Relaxed structures: Sr2AlTaO6

In Sr2AlTaO6, one Al atom in 4 was replaced by Zn or Ga. All runs used one cell of 40 atoms, in which the atoms and the lattice relaxed.

Zn substituting for Al in Sr2AlTaO6 (Fm-3m), 1 in 4, spin-polarized, relaxed in r2SCAN:
40
Lattice="0.0059 0.0011 7.8275 7.8322 -0.0012 0.0059 -0.0012 7.8157 0.0011" pbc="T T T"
O 5.855 0.127 0.025
O 4.034 5.823 0.05
O 0.13 1.974 0.144
O 3.926 3.852 1.925
O 3.896 0.05 1.989
Sr 1.978 1.956 1.968
Sr 5.875 1.956 1.958
O 7.826 4.041 1.991
Sr 1.975 5.855 1.962
Sr 5.877 5.859 1.955
O 0.028 7.66 1.974
O 7.798 1.986 3.776
O 1.999 0.039 3.932
Al 0.005 3.906 3.908
O 1.934 3.865 3.901
Ta 3.921 3.906 3.911
O 5.908 3.946 3.92
O 3.88 5.889 3.859
Ta 0.005 7.814 3.908
Al 3.921 7.813 3.911
O 5.844 7.772 3.889
O 3.962 1.922 3.962
O 0.045 5.825 4.045
O 7.814 0.151 5.848
O 0.016 3.77 5.831
O 3.947 7.761 5.833
Sr 1.965 1.952 5.866
Sr 5.867 1.957 5.859
O 3.916 3.959 5.897
Sr 1.968 5.855 5.864
Sr 5.865 5.855 5.853
O 7.712 5.837 7.677
O 3.808 1.988 7.772
O 5.848 3.79 7.82
Ta 0.008 3.907 7.821
Al 3.924 3.906 7.824
O 2 4.023 7.828
O 1.988 7.684 7.796
Zn 0.007 7.815 7.822
Ta 3.924 7.814 7.825

Zn substituting for Al in Sr2AlTaO6 (Fm-3m), 1 in 4, spin-polarized, relaxed in PBEsol:
40
Lattice="0.0121 0.0027 7.8084 7.8157 -0.0025 0.0121 -0.0025 7.7873 0.0027" pbc="T T T"
O 5.843 0.188 0.046
O 1.989 4.061 0.004
O 4.079 5.801 0.085
O 0.188 1.968 0.202
O 3.92 3.806 1.923
O 3.873 0.081 1.987
Sr 5.863 1.95 1.958
Sr 1.985 1.951 1.977
O 7.806 4.08 1.992
Sr 1.98 5.832 1.962
Sr 5.871 5.841 1.954
O 0.044 7.569 1.97
O 7.762 1.979 3.718
O 3.85 5.87 3.823
O 1.998 0.065 3.939
O 1.932 3.827 3.89
Al 0.008 3.893 3.899
Ta 3.915 3.892 3.905
O 5.899 3.956 3.92
O 5.833 7.718 3.871
Ta 0.006 7.786 3.9
Al 3.914 7.785 3.906
O 3.981 1.913 3.987
O 0.069 5.804 4.092
O 7.787 0.214 5.84
Sr 5.851 1.951 5.848
O 0.024 3.703 5.818
Sr 5.845 5.832 5.833
O 3.958 7.702 5.823
Sr 1.96 1.942 5.856
O 3.911 3.977 5.887
Sr 1.968 5.833 5.852
O 7.643 5.815 7.608
O 3.751 1.982 7.725
O 5.842 3.722 7.806
Ta 0.014 3.894 7.803
Al 3.921 3.893 7.809
O 1.988 7.595 7.764
Zn 0.012 7.788 7.805
Ta 3.92 7.787 7.811

Ga substituting for Al in Sr2AlTaO6 (Fm-3m), 1 in 4, relaxed in r2SCAN:
{"group": "Pm-3m", "cell": {"a": 7.814}, "sites": [["Al", "3c", 0, 0.5, 0.5], ["Ga", "1a", 0, 0, 0], ["O", "6e", 0, 0, 0.2496], ["O", "6f", 0.2461, 0.5, 0.5], ["O", "12h", 0, 0.2544, 0.5], ["Sr", "8g", 0.2507, 0.2507, 0.2507], ["Ta", "1b", 0.5, 0.5, 0.5], ["Ta", "3d", 0, 0, 0.5]]}

Ga substituting for Al in Sr2AlTaO6 (Fm-3m), 1 in 4, relaxed in PBEsol:
{"group": "Pm-3m", "cell": {"a": 7.797}, "sites": [["Al", "3c", 0, 0.5, 0.5], ["Ga", "1a", 0, 0, 0], ["O", "6e", 0, 0, 0.2495], ["O", "6f", 0.246, 0.5, 0.5], ["O", "12h", 0, 0.2545, 0.5], ["Sr", "8g", 0.2507, 0.2507, 0.2507], ["Ta", "1b", 0.5, 0.5, 0.5], ["Ta", "3d", 0, 0, 0.5]]}
